Relaxed structures: P63/mmc Mg(10-10) on Pmc21 InGaN2(100) [wurtzite (11-20)]

4 cells of Mg(10-10) on 2 of InGaN2(100), with [1-21-3] along [010]; the film is strained by +1.6% and −4.7% in the plane and +1.2% along its normal. The learned potential PET-MAD placed the film on the substrate, for up to three pairs of terminations. DFT then relaxed up to 6 Å on each side of the interface, with the rest of the substrate held and the rest of the film rigid, and the same atoms of each slab alone.

The interface (Ga28In28Mg40N56), relaxed in r2SCAN+rVV10:
152
Lattice="0 5.8485 0 -10.8993 0 0 0 0 50.4" pbc="T T F"
N -9.008 2.066 7.295
N -3.558 2.066 7.295
N -6.283 3.784 7.29
N -0.834 3.784 7.29
Ga -10.81 2.215 7.618
Ga -5.36 2.215 7.618
Ga -8.083 3.635 7.617
Ga -2.634 3.635 7.617
In -8.194 0.974 8.929
In -2.745 0.974 8.929
In -5.47 4.876 8.928
In -0.02 4.876 8.928
N -6.027 1.088 9.035
N -0.578 1.088 9.035
N -8.751 4.763 9.035
N -3.301 4.763 9.035
Ga -10.889 2.002 10.707
Ga -5.44 2.002 10.707
N -8.943 2.067 10.657
N -3.494 2.067 10.657
Ga -8.164 3.847 10.707
N -6.217 3.783 10.654
Ga -2.714 3.847 10.707
N -0.767 3.783 10.654
In -8.173 1.012 12.342
In -2.724 1.012 12.342
N -6.003 1.078 12.342
N -0.553 1.078 12.342
In -10.898 4.837 12.342
N -8.728 4.771 12.342
In -5.449 4.837 12.342
N -3.278 4.771 12.342
Ga -10.892 1.987 14.013
Ga -5.442 1.987 14.013
N -8.948 2.085 14.013
N -3.499 2.085 14.013
N -6.223 3.763 14.013
N -0.774 3.763 14.013
Ga -8.167 3.862 14.013
Ga -2.717 3.862 14.013
In -8.173 1.012 15.683
In -2.724 1.012 15.683
N -6.003 1.078 15.683
N -0.553 1.078 15.683
In -10.898 4.837 15.683
N -8.728 4.771 15.683
In -5.449 4.837 15.683
N -3.278 4.771 15.683
Ga -10.892 1.987 17.354
Ga -5.442 1.987 17.354
N -8.948 2.085 17.354
N -3.499 2.085 17.354
N -6.223 3.763 17.354
N -0.774 3.763 17.354
Ga -8.167 3.862 17.354
Ga -2.717 3.862 17.354
In -8.173 1.012 19.024
In -2.724 1.012 19.024
N -6.003 1.078 19.024
N -0.553 1.078 19.024
In -10.898 4.837 19.024
N -8.728 4.771 19.024
In -5.449 4.837 19.024
N -3.278 4.771 19.024
Ga -10.892 1.987 20.695
Ga -5.442 1.987 20.695
N -8.948 2.085 20.695
N -3.499 2.085 20.695
N -6.223 3.763 20.695
N -0.774 3.763 20.695
Ga -8.167 3.862 20.695
Ga -2.717 3.862 20.695
In -8.173 1.012 22.366
In -2.724 1.012 22.366
N -6.003 1.078 22.366
N -0.553 1.078 22.366
In -10.898 4.837 22.366
N -8.728 4.771 22.366
In -5.449 4.837 22.366
N -3.278 4.771 22.366
Ga -10.892 1.987 24.036
Ga -5.442 1.987 24.036
N -8.948 2.085 24.036
N -3.499 2.085 24.036
N -6.223 3.763 24.036
N -0.774 3.763 24.036
Ga -8.167 3.862 24.036
Ga -2.717 3.862 24.036
In -8.196 1.022 25.731
In -2.725 1.009 25.716
N -6.025 1.076 25.662
N -0.557 1.069 25.688
N -8.744 4.783 25.671
In -5.457 4.846 25.704
N -3.288 4.772 25.676
In -0.011 4.826 25.73
Ga -5.47 1.983 27.302
Ga -8.204 3.898 27.334
Ga -2.742 3.862 27.33
Ga -0.023 1.959 27.363
N -8.977 2.114 27.415
N -3.52 2.079 27.398
N -0.797 3.741 27.415
N -6.254 3.765 27.377
N -6.065 1.063 28.887
N -3.319 4.777 28.929
N -8.808 4.858 28.909
N -0.607 1.02 28.963
In -2.786 1.015 29.122
In -8.23 1.08 29.136
In -5.498 4.841 29.062
In -0.076 4.777 29.146
Mg -5.611 2.11 30.55
Mg -2.966 3.785 30.67
Mg -8.367 4.063 30.681
Mg -0.195 1.738 30.801
Mg -5.78 5.147 31.904
Mg -3.199 0.739 32.079
Mg -8.186 1.432 32.163
Mg -0.382 4.46 32.207
Mg -4.78 3.147 33.738
Mg -7.786 4.662 33.851
Mg -1.857 2.264 34.01
Mg -10.274 0.625 34.052
Mg -4.884 0.32 34.787
Mg -2.089 5.081 34.81
Mg -7.504 1.852 35.028
Mg -10.254 3.484 34.985
Mg -0.717 1.218 36.72
Mg -3.442 2.68 36.72
Mg -6.167 4.142 36.72
Mg -8.891 5.604 36.72
Mg -6.167 1.217 37.676
Mg -8.891 2.679 37.676
Mg -0.717 4.142 37.676
Mg -3.442 5.604 37.676
Mg -10.254 0.489 39.49
Mg -2.08 1.951 39.49
Mg -4.804 3.413 39.49
Mg -7.529 4.876 39.49
Mg -4.804 0.487 40.424
Mg -7.529 1.949 40.424
Mg -10.254 3.411 40.424
Mg -2.079 4.873 40.424
Mg -0.716 1.22 42.291
Mg -3.441 2.682 42.291
Mg -6.166 4.144 42.291
Mg -8.891 5.606 42.291
Mg -6.167 1.22 43.152
Mg -8.892 2.682 43.152
Mg -0.717 4.144 43.152
Mg -3.442 5.606 43.152

The strained slab of P63/mmc Mg(10-10) alone (Mg40), relaxed in r2SCAN+rVV10:
40
Lattice="0 5.8485 0 -10.8993 0 0 0 0 25.6" pbc="T T F"
Mg -0.716 1.204 6.846
Mg -3.441 2.666 6.846
Mg -6.165 4.128 6.846
Mg -8.89 5.59 6.846
Mg -6.165 1.203 7.706
Mg -8.89 2.665 7.706
Mg -0.715 4.127 7.706
Mg -3.44 5.589 7.706
Mg -10.254 0.471 9.573
Mg -2.08 1.933 9.573
Mg -4.804 3.395 9.573
Mg -7.529 4.857 9.573
Mg -4.804 0.472 10.508
Mg -7.529 1.934 10.508
Mg -10.253 3.396 10.508
Mg -2.079 4.858 10.508
Mg -0.718 1.203 12.322
Mg -3.443 2.665 12.322
Mg -6.168 4.127 12.322
Mg -8.893 5.589 12.322
Mg -6.168 1.202 13.277
Mg -8.893 2.664 13.277
Mg -0.718 4.126 13.277
Mg -3.443 5.588 13.277
Mg -10.255 0.474 15.091
Mg -2.081 1.936 15.091
Mg -4.806 3.398 15.091
Mg -7.53 4.86 15.091
Mg -4.805 0.472 16.026
Mg -7.53 1.934 16.026
Mg -10.255 3.396 16.026
Mg -2.08 4.858 16.026
Mg -0.718 1.204 17.893
Mg -3.442 2.666 17.893
Mg -6.167 4.128 17.893
Mg -8.892 5.591 17.893
Mg -6.168 1.205 18.754
Mg -8.893 2.667 18.754
Mg -0.718 4.129 18.754
Mg -3.443 5.591 18.754

The interface (Ga28In28Mg40N56), relaxed in r2SCAN+rVV10:
152
Lattice="0 5.8485 0 -10.8993 0 0 0 0 50.4" pbc="T T F"
N -6.009 1.085 7.65
N -0.559 1.085 7.65
N -8.734 4.765 7.651
N -3.285 4.765 7.651
In -8.06 0.889 7.759
In -2.61 0.889 7.759
In -10.787 4.96 7.756
In -5.337 4.96 7.756
Ga -10.898 1.978 9.268
Ga -5.448 1.978 9.268
N -8.953 2.096 9.26
N -3.503 2.096 9.26
N -6.228 3.754 9.259
N -0.779 3.754 9.259
Ga -8.172 3.872 9.268
Ga -2.723 3.872 9.268
In -8.17 1.014 10.968
In -2.72 1.014 10.968
N -5.995 1.08 10.967
N -0.546 1.08 10.967
In -10.895 4.834 10.967
N -8.721 4.769 10.968
In -5.446 4.834 10.967
N -3.271 4.769 10.968
Ga -10.892 1.987 12.628
Ga -5.442 1.987 12.628
N -8.948 2.085 12.628
N -3.499 2.085 12.628
N -6.223 3.763 12.628
N -0.774 3.763 12.628
Ga -8.167 3.862 12.628
Ga -2.717 3.862 12.628
In -8.173 1.012 14.298
In -2.724 1.012 14.298
N -6.003 1.078 14.298
N -0.553 1.078 14.298
In -10.898 4.837 14.298
N -8.728 4.771 14.298
In -5.449 4.837 14.298
N -3.278 4.771 14.298
Ga -10.892 1.987 15.969
Ga -5.442 1.987 15.969
N -8.948 2.085 15.969
N -3.499 2.085 15.969
N -6.223 3.763 15.969
N -0.774 3.763 15.969
Ga -8.167 3.862 15.969
Ga -2.717 3.862 15.969
In -8.173 1.012 17.639
In -2.724 1.012 17.639
N -6.003 1.078 17.639
N -0.553 1.078 17.639
In -10.898 4.837 17.639
N -8.728 4.771 17.639
In -5.449 4.837 17.639
N -3.278 4.771 17.639
Ga -10.892 1.987 19.31
Ga -5.442 1.987 19.31
N -8.948 2.085 19.31
N -3.499 2.085 19.31
N -6.223 3.763 19.31
N -0.774 3.763 19.31
Ga -8.167 3.862 19.31
Ga -2.717 3.862 19.31
In -8.173 1.012 20.981
In -2.724 1.012 20.981
N -6.003 1.078 20.981
N -0.553 1.078 20.981
In -10.898 4.837 20.981
N -8.728 4.771 20.981
In -5.449 4.837 20.981
N -3.278 4.771 20.981
Ga -10.892 1.987 22.651
Ga -5.442 1.987 22.651
N -8.948 2.085 22.651
N -3.499 2.085 22.651
N -6.223 3.763 22.651
N -0.774 3.763 22.651
Ga -8.167 3.862 22.651
Ga -2.717 3.862 22.651
In -8.173 1.012 24.322
In -2.724 1.012 24.322
N -6.003 1.078 24.322
N -0.553 1.078 24.322
In -10.898 4.837 24.322
N -8.728 4.771 24.322
In -5.449 4.837 24.322
N -3.278 4.771 24.322
Ga -5.45 1.992 25.943
Ga -10.883 1.992 25.973
N -8.94 2.097 26.027
N -3.505 2.068 25.995
N -6.21 3.774 26.026
Ga -2.726 3.842 25.97
N -0.78 3.76 26.008
Ga -8.154 3.871 25.953
N -6.083 1.047 27.542
N -8.762 4.842 27.539
N -0.537 1.05 27.62
N -3.299 4.748 27.623
In -2.705 0.975 27.652
In -5.468 4.83 27.745
In -0.026 4.785 27.727
In -8.252 1.094 27.791
Ga -5.42 1.984 29.073
Ga -8.211 4.065 29.193
N -3.534 2.049 29.287
Ga -2.781 3.825 29.291
Ga -0.14 1.857 29.355
N -6.3 3.728 29.47
N -0.768 3.74 29.466
N -8.967 2.148 29.616
Mg -3.734 0.825 30.922
Mg -7.057 2.282 31.009
Mg -1.142 5.183 30.96
Mg -9.786 3.515 31.119
Mg -6.413 5.121 31.172
Mg -9.286 0.572 31.303
Mg -3.808 3.808 31.969
Mg -1.226 2.107 32.065
Mg -5.332 1.567 33.525
Mg -8.053 3.105 33.637
Mg -10.813 4.584 33.65
Mg -2.624 0.124 33.734
Mg -8.008 0.167 34.422
Mg -5.334 4.525 34.514
Mg -10.686 1.617 34.628
Mg -2.572 3.06 34.654
Mg -3.929 0.895 36.394
Mg -6.654 2.357 36.394
Mg -9.379 3.819 36.394
Mg -1.204 5.281 36.394
Mg -9.379 0.894 37.349
Mg -1.204 2.356 37.349
Mg -3.929 3.818 37.349
Mg -6.654 5.281 37.349
Mg -2.567 0.166 39.163
Mg -5.292 1.628 39.163
Mg -8.017 3.09 39.163
Mg -10.742 4.553 39.163
Mg -8.016 0.164 40.098
Mg -10.741 1.626 40.098
Mg -2.567 3.088 40.098
Mg -5.292 4.55 40.098
Mg -3.929 0.897 41.965
Mg -6.654 2.359 41.965
Mg -9.378 3.821 41.965
Mg -1.204 5.283 41.965
Mg -9.379 0.897 42.826
Mg -1.204 2.359 42.826
Mg -3.929 3.821 42.826
Mg -6.654 5.283 42.826
